Relaxed surfaces of Pd2SeS (P-4m2)

Miller indices refer to the conventional cell with roughly a = 3.6 Å, c = 6.3 Å. A slab's termination, or an adsorbate's site, needn't be the most stable one. Unless it was free, the lattice is the bulk crystal's, which may come from another functional.

A (101) slab (6 Pd, 3 S and 3 Se atoms), relaxed in r2SCAN with the first 7 atoms held:
12
Lattice="3.5837 0 0 0 7.2725 0 0 0 22.076" pbc="T T F"
Se 0 7.118 5.936
Pd 0 4.879 6.741
Pd 1.792 1.217 6.882
S 0 2.618 7.469
Se 0 5.507 9.008
Pd 0 3.192 9.757
Pd 1.792 6.938 9.819
S 0 1.006 10.529
Se 0 3.852 12.119
Pd 0 1.456 12.735
Pd 1.792 5.383 12.698
S 0 6.645 13.517

A (101) slab with C added as an adsorbate (1 C, 12 Pd, 6 S and 6 Se atoms), relaxed in r2SCAN with the first 14 atoms held:
25
Lattice="7.1675 0 0 0 7.2725 0 0 0 22.076" pbc="T T F"
Se 0 7.118 5.936
Se 3.584 7.118 5.936
Pd 0 4.879 6.741
Pd 3.584 4.879 6.741
Pd 1.792 1.217 6.882
Pd 5.376 1.217 6.882
S 0 2.618 7.469
S 3.584 2.618 7.469
Se 0 5.507 9.008
Se 3.584 5.507 9.008
Pd 0 3.192 9.757
Pd 3.584 3.192 9.757
Pd 1.792 6.938 9.819
Pd 5.376 6.938 9.819
S 0.005 1.009 10.523
S 3.58 1.004 10.517
Se 3.581 3.834 12.13
Se 7.009 3.699 12.214
Pd 1.649 5.32 12.649
Pd 3.693 1.432 12.723
Pd 6.711 0.918 12.769
Pd 5.275 5.381 12.907
C 0.203 6.442 13.305
S 3.387 6.637 13.533
S 6.529 6.642 14.703

A (101) slab (12 Pd, 6 S and 6 Se atoms), relaxed in r2SCAN with the first 14 atoms held:
24
Lattice="7.1675 0 0 0 7.2725 0 0 0 22.076" pbc="T T F"
Se 0 7.118 5.936
Se 3.584 7.118 5.936
Pd 0 4.879 6.741
Pd 3.584 4.879 6.741
Pd 1.792 1.217 6.882
Pd 5.376 1.217 6.882
S 0 2.618 7.469
S 3.584 2.618 7.469
Se 0 5.507 9.008
Se 3.584 5.507 9.008
Pd 0 3.192 9.757
Pd 3.584 3.192 9.757
Pd 1.792 6.938 9.819
Pd 5.376 6.938 9.819
S 3.582 1.006 10.526
S 7.167 1.007 10.527
Se 3.565 3.853 12.115
Se 7.152 3.85 12.117
Pd 3.565 1.457 12.729
Pd 7.165 1.456 12.732
Pd 1.772 5.383 12.694
Pd 5.358 5.38 12.696
S 3.568 6.645 13.512
S 7.152 6.643 13.514

A (101) slab with O added as an adsorbate (1 O, 12 Pd, 6 S and 6 Se atoms), relaxed in r2SCAN with the first 14 atoms held:
25
Lattice="7.1675 0 0 0 7.2725 0 0 0 22.076" pbc="T T F"
Se 0 7.118 5.936
Se 3.584 7.118 5.936
Pd 0 4.879 6.741
Pd 3.584 4.879 6.741
Pd 1.792 1.217 6.882
Pd 5.376 1.217 6.882
S 0 2.618 7.469
S 3.584 2.618 7.469
Se 0 5.507 9.008
Se 3.584 5.507 9.008
Pd 0 3.192 9.757
Pd 3.584 3.192 9.757
Pd 1.792 6.938 9.819
Pd 5.376 6.938 9.819
S 0 1.009 10.514
S 3.584 0.995 10.555
Se 3.584 3.78 12.145
Se 0 3.751 12.175
Pd 0.001 1.269 12.746
Pd 3.582 1.382 12.78
Pd 1.804 5.287 12.871
Pd 5.365 5.287 12.871
S 0.001 6.515 13.577
S 3.584 6.58 13.643
O 0 0.147 14.804

A (101) slab (12 Pd, 6 S and 6 Se atoms), relaxed in HSE06+D4 with the first 14 atoms held:
24
Lattice="7.1675 0 0 0 7.2725 0 0 0 22.076" pbc="T T F"
Se 0 7.118 5.936
Se 3.584 7.118 5.936
Pd 0 4.879 6.741
Pd 3.584 4.879 6.741
Pd 1.792 1.217 6.882
Pd 5.376 1.217 6.882
S 0 2.618 7.469
S 3.584 2.618 7.469
Se 0 5.507 9.008
Se 3.584 5.507 9.008
Pd 0 3.192 9.757
Pd 3.584 3.192 9.757
Pd 1.792 6.938 9.819
Pd 5.376 6.938 9.819
S 0 1.002 10.503
S 3.584 1.002 10.503
Se 0 3.75 12.106
Se 3.584 3.75 12.106
Pd 0 1.37 12.702
Pd 3.584 1.37 12.702
Pd 1.792 5.247 12.685
Pd 5.376 5.247 12.685
S 0 6.541 13.424
S 3.584 6.541 13.424

A (101) slab with C added as an adsorbate (1 C, 12 Pd, 6 S and 6 Se atoms), relaxed in HSE06+D4 with the first 14 atoms held:
25
Lattice="7.1675 0 0 0 7.2725 0 0 0 22.076" pbc="T T F"
Se 0 7.118 5.936
Se 3.584 7.118 5.936
Pd 0 4.879 6.741
Pd 3.584 4.879 6.741
Pd 1.792 1.217 6.882
Pd 5.376 1.217 6.882
S 0 2.618 7.469
S 3.584 2.618 7.469
Se 0 5.507 9.008
Se 3.584 5.507 9.008
Pd 0 3.192 9.757
Pd 3.584 3.192 9.757
Pd 1.792 6.938 9.819
Pd 5.376 6.938 9.819
S 0.015 1.005 10.482
S 3.583 1.004 10.5
Se 3.516 3.758 12.105
Se 6.935 3.659 12.185
Pd 6.825 0.943 12.741
Pd 3.578 1.377 12.701
Pd 1.601 5.208 12.654
Pd 5.19 5.283 12.866
C 0.194 6.425 13.221
S 3.334 6.56 13.459
S 6.44 6.636 14.554

A (101) slab with O added as an adsorbate (1 O, 12 Pd, 6 S and 6 Se atoms), relaxed in HSE06+D4 with the first 14 atoms held:
25
Lattice="7.1675 0 0 0 7.2725 0 0 0 22.076" pbc="T T F"
Se 0 7.118 5.936
Se 3.584 7.118 5.936
Pd 0 4.879 6.741
Pd 3.584 4.879 6.741
Pd 1.792 1.217 6.882
Pd 5.376 1.217 6.882
S 0 2.618 7.469
S 3.584 2.618 7.469
Se 0 5.507 9.008
Se 3.584 5.507 9.008
Pd 0 3.192 9.757
Pd 3.584 3.192 9.757
Pd 1.792 6.938 9.819
Pd 5.376 6.938 9.819
S 0 1.008 10.463
S 3.584 0.996 10.52
Se 0 3.702 12.145
Se 3.584 3.737 12.116
Pd 0.001 1.231 12.688
Pd 3.582 1.35 12.729
Pd 1.802 5.221 12.797
Pd 5.367 5.221 12.797
S 0.001 6.472 13.448
S 3.584 6.527 13.523
O 0 0.103 14.672

A (101) slab with OH added as an adsorbate (1 H, 1 O, 12 Pd, 6 S and 6 Se atoms), relaxed in r2SCAN with the first 14 atoms held:
26
Lattice="7.1675 0 0 0 7.2725 0 0 0 22.076" pbc="T T F"
Se 0 7.118 5.936
Se 3.584 7.118 5.936
Pd 0 4.879 6.741
Pd 3.584 4.879 6.741
Pd 1.792 1.217 6.882
Pd 5.376 1.217 6.882
S 0 2.618 7.469
S 3.584 2.618 7.469
Se 0 5.507 9.008
Se 3.584 5.507 9.008
Pd 0 3.192 9.757
Pd 3.584 3.192 9.757
Pd 1.792 6.938 9.819
Pd 5.376 6.938 9.819
S 3.622 1.007 10.572
S 7.129 1.007 10.572
Se 0.033 3.844 12.1
Se 3.548 3.843 12.1
Pd 1.791 5.426 12.626
Pd 5.374 5.426 12.625
Pd 0.432 1.438 12.749
Pd 3.149 1.437 12.748
S 0 6.634 13.554
S 3.581 6.634 13.555
O 1.791 1.892 14.321
H 1.791 1.18 14.974

A (101) slab with OH added as an adsorbate (1 H, 1 O, 12 Pd, 6 S and 6 Se atoms), relaxed in r2SCAN with the first 14 atoms held:
26
Lattice="7.1675 0 0 0 7.2725 0 0 0 22.076" pbc="T T F"
S 0 6.618 6.026
S 3.584 6.618 6.026
Pd 0 1.434 6.805
Pd 3.584 1.434 6.805
Pd 1.792 5.353 6.845
Pd 5.376 5.353 6.845
Se 0 3.828 7.449
Se 3.584 3.828 7.449
S 0 0.987 9.008
S 3.584 0.987 9.008
Pd 0 3.192 9.819
Pd 3.584 3.192 9.819
Pd 1.792 6.938 9.757
Pd 5.376 6.938 9.757
Se 0.033 5.499 10.59
Se 3.55 5.499 10.589
S 3.627 2.641 12.087
S 7.125 2.64 12.086
Pd 1.793 1.213 12.621
Pd 5.376 1.199 12.628
Pd 3.998 4.917 12.843
Pd 6.749 4.915 12.843
Se 3.6 7.146 13.676
Se 7.152 7.144 13.673
O 5.372 4.375 14.388
H 5.37 5.052 15.076

A (101) slab with OH added as an adsorbate (1 H, 1 O, 12 Pd, 6 S and 6 Se atoms), relaxed in r2SCAN with the first 14 atoms held:
26
Lattice="7.1675 0 0 0 7.2725 0 0 0 22.076" pbc="T T F"
S 0 6.618 6.026
S 3.584 6.618 6.026
Pd 0 1.434 6.805
Pd 3.584 1.434 6.805
Pd 1.792 5.353 6.845
Pd 5.376 5.353 6.845
Se 0 3.828 7.449
Se 3.584 3.828 7.449
S 0 0.987 9.008
S 3.584 0.987 9.008
Pd 0 3.192 9.819
Pd 3.584 3.192 9.819
Pd 1.792 6.938 9.757
Pd 5.376 6.938 9.757
Se 0.033 5.499 10.586
Se 3.551 5.499 10.586
S 3.622 2.631 12.087
S 7.124 2.631 12.087
Pd 1.789 1.195 12.61
Pd 5.372 1.183 12.624
Pd 3.999 4.898 12.836
Pd 6.747 4.899 12.835
Se 3.594 7.128 13.669
Se 7.152 7.129 13.667
O 5.376 4.453 14.41
H 5.377 3.497 14.557

A (101) slab with OH added as an adsorbate (1 H, 1 O, 12 Pd, 6 S and 6 Se atoms, net moment 1 μB), relaxed in HSE06+D4 with the first 14 atoms held:
26
Lattice="7.1675 0 0 0 7.2725 0 0 0 22.076" pbc="T T F"
Se 0 7.118 5.936
Se 3.584 7.118 5.936
Pd 0 4.879 6.741
Pd 3.584 4.879 6.741
Pd 1.792 1.217 6.882
Pd 5.376 1.217 6.882
S 0 2.618 7.469
S 3.584 2.618 7.469
Se 0 5.507 9.008
Se 3.584 5.507 9.008
Pd 0 3.192 9.757
Pd 3.584 3.192 9.757
Pd 1.792 6.938 9.819
Pd 5.376 6.938 9.819
S 3.63 1.004 10.542
S 7.122 0.988 10.555
Se 0.037 3.741 12.105
Se 3.561 3.735 12.094
Pd 0.333 1.35 12.749
Pd 1.79 5.231 12.74
Pd 5.405 5.231 12.726
Pd 3.287 1.38 12.761
S 3.571 6.511 13.301
S 0.018 6.503 13.537
O 1.797 1.783 14.28
H 1.791 1.1 14.956

A (101) slab with OH added as an adsorbate (1 H, 1 O, 12 Pd, 6 S and 6 Se atoms), relaxed in HSE06+D4 with the first 14 atoms held:
26
Lattice="7.1675 0 0 0 7.2725 0 0 0 22.076" pbc="T T F"
Se 0 7.118 5.936
Se 3.584 7.118 5.936
Pd 0 4.879 6.741
Pd 3.584 4.879 6.741
Pd 1.792 1.217 6.882
Pd 5.376 1.217 6.882
S 0 2.618 7.469
S 3.584 2.618 7.469
Se 0 5.507 9.008
Se 3.584 5.507 9.008
Pd 0 3.192 9.757
Pd 3.584 3.192 9.757
Pd 1.792 6.938 9.819
Pd 5.376 6.938 9.819
S 3.626 0.998 10.548
S 7.126 0.998 10.548
Se 0.042 3.74 12.1
Se 3.539 3.74 12.1
Pd 0.417 1.354 12.724
Pd 3.164 1.353 12.724
Pd 5.374 5.246 12.701
Pd 1.791 5.285 12.68
S 0.002 6.528 13.501
S 3.579 6.527 13.502
O 1.791 1.747 14.273
H 1.791 1.043 14.93

A (101) slab (6 Pd, 3 S and 3 Se atoms), relaxed in RPBE with the first 7 atoms held:
12
Lattice="3.6909 0 0 0 7.3229 0 0 0 22.2495" pbc="T T F"
Se 0 7.182 5.921
Pd 0 4.904 6.755
Pd 1.845 1.241 6.854
S 0 2.61 7.49
Se 0 5.463 9.078
Pd 0 3.112 9.843
Pd 1.845 6.883 9.907
S 0 0.887 10.627
Se 0 3.674 12.274
Pd 0 1.238 12.885
Pd 1.845 5.175 12.923
S 0 6.451 13.706

A (101) slab with C added as an adsorbate (1 C, 12 Pd, 6 S and 6 Se atoms), relaxed in RPBE with the first 14 atoms held:
25
Lattice="-7.3817 0 0 -3.6909 -7.3229 0 0 0 22.2495" pbc="T T F"
Se -7.382 -0.141 5.921
Se -3.691 -0.141 5.921
Pd -7.382 -2.419 6.755
Pd -3.691 -2.419 6.755
Pd -9.227 -6.082 6.854
Pd -5.536 -6.082 6.854
S -7.382 -4.712 7.49
S -3.691 -4.712 7.49
Se -7.382 -1.86 9.078
Se -3.691 -1.86 9.078
Pd -7.382 -4.211 9.843
Pd -3.691 -4.211 9.843
Pd -5.536 -0.44 9.907
Pd -1.845 -0.44 9.907
S -7.386 -6.431 10.602
S -3.675 -6.439 10.644
Se -3.681 -3.738 12.322
Se -7.364 -3.639 12.286
Pd -10.486 -6.736 12.9
Pd -7.521 -6.075 12.862
Pd -1.841 -2.093 12.857
Pd -5.445 -2.196 13.103
C -7.782 -0.968 13.566
S -3.639 -0.859 13.718
S -6.789 -0.901 14.891

A (101) slab with C added as an adsorbate (1 C, 12 Pd, 6 S and 6 Se atoms), relaxed in RPBE with the first 14 atoms held:
25
Lattice="-7.3817 0 0 -3.6909 -7.3229 0 0 0 22.2495" pbc="T T F"
S -7.382 -0.883 6.016
S -3.691 -0.883 6.016
Pd -7.382 -6.088 6.827
Pd -3.691 -6.088 6.827
Pd -5.536 -2.157 6.808
Pd -1.845 -2.157 6.808
Se -7.382 -3.655 7.472
Se -3.691 -3.655 7.472
S -7.382 -6.452 9.078
S -3.691 -6.452 9.078
Pd -5.536 -0.44 9.843
Pd -1.845 -0.44 9.843
Pd -7.382 -4.211 9.907
Pd -3.691 -4.211 9.907
Se -3.697 -1.871 10.623
Se -7.362 -1.864 10.655
S -3.815 -4.746 12.276
S -7.394 -4.609 12.314
Pd -9.294 -6.12 12.829
Pd -5.68 -6.078 13.039
Pd -3.87 -2.445 12.953
Pd -6.964 -2.039 13.102
C -6.828 -0.158 13.503
Se -3.84 -0.186 13.861
Se -0.658 -0.101 14.855

A (101) slab (12 Pd, 6 S and 6 Se atoms), relaxed in RPBE with the first 14 atoms held:
24
Lattice="-7.3817 0 0 -3.6909 -7.3229 0 0 0 22.2495" pbc="T T F"
Se -7.382 -0.141 5.921
Se -3.691 -0.141 5.921
Pd -7.382 -2.419 6.755
Pd -3.691 -2.419 6.755
Pd -9.227 -6.082 6.854
Pd -5.536 -6.082 6.854
S -7.382 -4.712 7.49
S -3.691 -4.712 7.49
Se -7.382 -1.86 9.078
Se -3.691 -1.86 9.078
Pd -7.382 -4.211 9.843
Pd -3.691 -4.211 9.843
Pd -5.536 -0.44 9.907
Pd -1.845 -0.44 9.907
S -7.382 -6.436 10.629
S -3.691 -6.436 10.629
Se -3.677 -3.65 12.277
Se -7.369 -3.649 12.276
Pd -7.366 -6.083 12.889
Pd -3.67 -6.084 12.889
Pd -5.522 -2.152 12.936
Pd -1.833 -2.151 12.938
S -7.368 -0.871 13.712
S -3.678 -0.87 13.713

A (101) slab with O added as an adsorbate (1 O, 12 Pd, 6 S and 6 Se atoms), relaxed in RPBE with the first 14 atoms held:
25
Lattice="-7.3817 0 0 -3.6909 -7.3229 0 0 0 22.2495" pbc="T T F"
Se -7.382 -0.141 5.921
Se -3.691 -0.141 5.921
Pd -7.382 -2.419 6.755
Pd -3.691 -2.419 6.755
Pd -9.227 -6.082 6.854
Pd -5.536 -6.082 6.854
S -7.382 -4.712 7.49
S -3.691 -4.712 7.49
Se -7.382 -1.86 9.078
Se -3.691 -1.86 9.078
Pd -7.382 -4.211 9.843
Pd -3.691 -4.211 9.843
Pd -5.536 -0.44 9.907
Pd -1.845 -0.44 9.907
S -7.382 -6.433 10.622
S -3.691 -6.445 10.642
Se -7.382 -3.724 12.311
Se -3.692 -3.703 12.301
Pd -7.38 -6.232 12.896
Pd -3.694 -6.141 12.912
Pd -5.56 -2.219 13.073
Pd -1.823 -2.22 13.074
S -3.691 -0.976 13.763
S -7.382 -0.919 13.805
O -3.69 -0.023 14.985

A (101) slab with OH added as an adsorbate (1 H, 1 O, 12 Pd, 6 S and 6 Se atoms), relaxed in RPBE with the first 14 atoms held:
26
Lattice="-7.3817 0 0 -3.6909 -7.3229 0 0 0 22.2495" pbc="T T F"
Se -7.382 -0.141 5.921
Se -3.691 -0.141 5.921
Pd -7.382 -2.419 6.755
Pd -3.691 -2.419 6.755
Pd -9.227 -6.082 6.854
Pd -5.536 -6.082 6.854
S -7.382 -4.712 7.49
S -3.691 -4.712 7.49
Se -7.382 -1.86 9.078
Se -3.691 -1.86 9.078
Pd -7.382 -4.211 9.843
Pd -3.691 -4.211 9.843
Pd -5.536 -0.44 9.907
Pd -1.845 -0.44 9.907
S -7.356 -6.435 10.673
S -3.717 -6.434 10.673
Se -7.46 -3.633 12.244
Se -3.613 -3.634 12.244
Pd -1.846 -1.985 12.752
Pd -7.848 -6.068 12.9
Pd -3.222 -6.071 12.898
Pd -5.536 -2.197 12.911
S -7.332 -0.872 13.685
S -3.741 -0.87 13.685
O -9.227 -5.635 14.513
H -9.24 -6.39 15.131

A (101) slab with OH added as an adsorbate (1 H, 1 O, 12 Pd, 6 S and 6 Se atoms), relaxed in RPBE with the first 14 atoms held:
26
Lattice="-7.3817 0 0 -3.6909 -7.3229 0 0 0 22.2495" pbc="T T F"
S -7.382 -0.883 6.016
S -3.691 -0.883 6.016
Pd -7.382 -6.088 6.827
Pd -3.691 -6.088 6.827
Pd -5.536 -2.157 6.808
Pd -1.845 -2.157 6.808
Se -7.382 -3.655 7.472
Se -3.691 -3.655 7.472
S -7.382 -6.452 9.078
S -3.691 -6.452 9.078
Pd -5.536 -0.44 9.843
Pd -1.845 -0.44 9.843
Pd -7.382 -4.211 9.907
Pd -3.691 -4.211 9.907
Se -7.359 -1.867 10.686
Se -3.713 -1.867 10.685
S -7.461 -4.696 12.226
S -3.611 -4.696 12.226
Pd -9.227 -6.199 12.736
Pd -5.536 -5.993 12.867
Pd -7.841 -2.392 12.99
Pd -3.232 -2.392 12.99
Se -3.625 -0.112 13.813
Se -0.065 -0.112 13.812
O -1.846 -2.934 14.584
H -1.846 -2.226 15.253

A (101) slab with OH added as an adsorbate (1 H, 1 O, 12 Pd, 6 S and 6 Se atoms), relaxed in RPBE with the first 14 atoms held:
26
Lattice="-7.3817 0 0 -3.6909 -7.3229 0 0 0 22.2495" pbc="T T F"
Se -7.382 -0.141 5.921
Se -3.691 -0.141 5.921
Pd -7.382 -2.419 6.755
Pd -3.691 -2.419 6.755
Pd -9.227 -6.082 6.854
Pd -5.536 -6.082 6.854
S -7.382 -4.712 7.49
S -3.691 -4.712 7.49
Se -7.382 -1.86 9.078
Se -3.691 -1.86 9.078
Pd -7.382 -4.211 9.843
Pd -3.691 -4.211 9.843
Pd -5.536 -0.44 9.907
Pd -1.845 -0.44 9.907
S -7.382 -6.437 10.628
S -3.691 -6.434 10.714
Se -3.691 -3.628 12.233
Se -7.382 -3.616 12.261
Pd -7.382 -6.046 12.885
Pd -5.526 -2.098 12.868
Pd -1.856 -2.098 12.868
Pd -3.691 -6.051 13.018
S -7.382 -0.915 13.747
S -3.691 -0.843 13.661
O -3.691 -5.428 14.908
H -3.691 -6.2 15.503

A (110) slab (8 Pd, 4 S and 4 Se atoms), relaxed in RPBE:
16
Lattice="5.2197 0 0 0 6.3248 0 0 0 24.7193" pbc="T T F"
Se 2.481 0.317 8.324
S 2.85 3.431 8.463
Pd 1.029 2.185 8.781
Pd 1.506 4.879 9.726
Pd 3.836 1.772 9.845
Se 5.187 0.046 11.039
S 0.134 3.237 11.056
Pd 3.957 4.682 12.335
Pd 1.347 1.642 12.384
S 2.744 3.087 13.663
Se 2.577 6.278 13.68
Pd 1.226 4.553 14.874
Pd 4.116 1.446 14.994
Pd 3.639 4.139 15.938
S 0.24 2.894 16.256
Se 5.091 6.007 16.395

A (110) slab with C added as an adsorbate (1 C, 16 Pd, 8 S and 8 Se atoms), relaxed in RPBE with the first 18 atoms held:
33
Lattice="5.2197 6.3248 0 -5.2197 6.3248 0 0 0 24.7193" pbc="T T F"
Se -2.738 6.642 7.074
Se 2.481 6.642 7.074
S -2.369 3.431 7.213
S -2.369 9.756 7.213
Pd 1.029 2.185 7.531
Pd 1.029 8.51 7.531
Pd -3.713 4.879 8.476
Pd 1.506 4.879 8.476
Pd -1.384 1.772 8.595
Pd -1.384 8.097 8.595
Se -0.033 0.046 9.789
S 0.134 3.237 9.806
Se -0.033 6.371 9.789
S 0.134 9.562 9.806
Pd 1.347 1.642 11.134
Pd -1.263 4.682 11.085
Pd 1.347 7.967 11.134
Pd -1.263 11.007 11.085
Se 2.67 6.326 12.446
S -2.534 9.455 12.366
S -2.504 3.126 12.457
Se -2.608 6.298 12.451
Pd 1.236 4.653 13.597
Pd -1.173 7.949 13.681
Pd -0.976 1.558 13.777
Pd 1.228 10.938 13.752
Pd -1.311 4.183 14.467
C 0.234 2.937 14.736
Se -0.049 6.217 15.025
S -0.079 9.475 15.038
Se -0.129 12.397 15.232
Pd 3.265 4.399 15.455
S 1.373 2.826 15.936

A (110) slab with C added as an adsorbate (1 C, 16 Pd, 8 S and 8 Se atoms), relaxed in RPBE with the first 18 atoms held:
33
Lattice="5.2197 6.3248 0 -5.2197 6.3248 0 0 0 24.7193" pbc="T T F"
Se -2.738 6.642 7.074
Se 2.481 6.642 7.074
S -2.369 3.431 7.213
S -2.369 9.756 7.213
Pd 1.029 2.185 7.531
Pd 1.029 8.51 7.531
Pd -3.713 4.879 8.476
Pd 1.506 4.879 8.476
Pd -1.384 1.772 8.595
Pd -1.384 8.097 8.595
Se -0.033 0.046 9.789
S 0.134 3.237 9.806
Se -0.033 6.371 9.789
S 0.134 9.562 9.806
Pd 1.347 1.642 11.134
Pd -1.263 4.682 11.085
Pd 1.347 7.967 11.134
Pd -1.263 11.007 11.085
S -2.324 2.985 12.299
Se -2.52 6.337 12.428
Se 2.641 6.279 12.44
S -2.572 9.478 12.424
Pd -0.873 1.533 13.684
Pd 1.236 4.644 13.72
Pd -1.259 7.988 13.822
Pd 1.195 9.815 13.776
C -3.293 5.378 14.045
Pd 3.837 5.147 14.522
Pd -1.71 4.444 14.846
Se -4.637 6.402 15.047
S 0.187 3.082 15.097
Se -0.09 6.244 15.178
S -0.5 9.548 15.381

A (110) slab (16 Pd, 8 S and 8 Se atoms), relaxed in RPBE with the first 18 atoms held:
32
Lattice="5.2197 6.3248 0 -5.2197 6.3248 0 0 0 24.7193" pbc="T T F"
Se -2.738 6.642 7.074
Se 2.481 6.642 7.074
S -2.369 3.431 7.213
S -2.369 9.756 7.213
Pd 1.029 2.185 7.531
Pd 1.029 8.51 7.531
Pd -3.713 4.879 8.476
Pd 1.506 4.879 8.476
Pd -1.384 1.772 8.595
Pd -1.384 8.097 8.595
Se -0.033 0.046 9.789
S 0.134 3.237 9.806
Se -0.033 6.371 9.789
S 0.134 9.562 9.806
Pd 1.347 1.642 11.134
Pd -1.263 4.682 11.085
Pd 1.347 7.967 11.134
Pd -1.263 11.007 11.085
S -2.474 3.087 12.414
Se -2.644 6.277 12.431
Se 2.577 6.278 12.431
S -2.473 9.41 12.414
Pd 1.229 4.551 13.626
Pd 1.227 10.875 13.626
Pd -1.101 1.443 13.745
Pd -1.103 7.769 13.743
Pd -1.583 4.131 14.695
Pd -1.581 10.457 14.695
S 0.245 2.89 15.005
S 0.243 9.213 15.005
Se -0.131 6.002 15.145
Se -0.129 12.327 15.147

A (110) slab with O added as an adsorbate (1 O, 16 Pd, 8 S and 8 Se atoms), relaxed in RPBE with the first 18 atoms held:
33
Lattice="5.2197 6.3248 0 -5.2197 6.3248 0 0 0 24.7193" pbc="T T F"
Se -2.738 6.642 7.074
Se 2.481 6.642 7.074
S -2.369 3.431 7.213
S -2.369 9.756 7.213
Pd 1.029 2.185 7.531
Pd 1.029 8.51 7.531
Pd -3.713 4.879 8.476
Pd 1.506 4.879 8.476
Pd -1.384 1.772 8.595
Pd -1.384 8.097 8.595
Se -0.033 0.046 9.789
S 0.134 3.237 9.806
Se -0.033 6.371 9.789
S 0.134 9.562 9.806
Pd 1.347 1.642 11.134
Pd -1.263 4.682 11.085
Pd 1.347 7.967 11.134
Pd -1.263 11.007 11.085
S -2.477 3.084 12.428
Se -2.657 6.266 12.445
Se 2.571 6.273 12.406
S -2.469 9.402 12.422
Pd 1.236 4.551 13.627
Pd 1.213 10.847 13.649
Pd -1.161 1.416 13.784
Pd -1.123 7.771 13.752
S 0.188 2.93 14.904
Pd -1.639 4.136 14.915
Pd -1.669 10.4 14.944
S 0.219 9.209 15.029
Se -0.112 6.031 15.175
Se -0.192 12.269 15.157
O 0.938 2.56 16.152
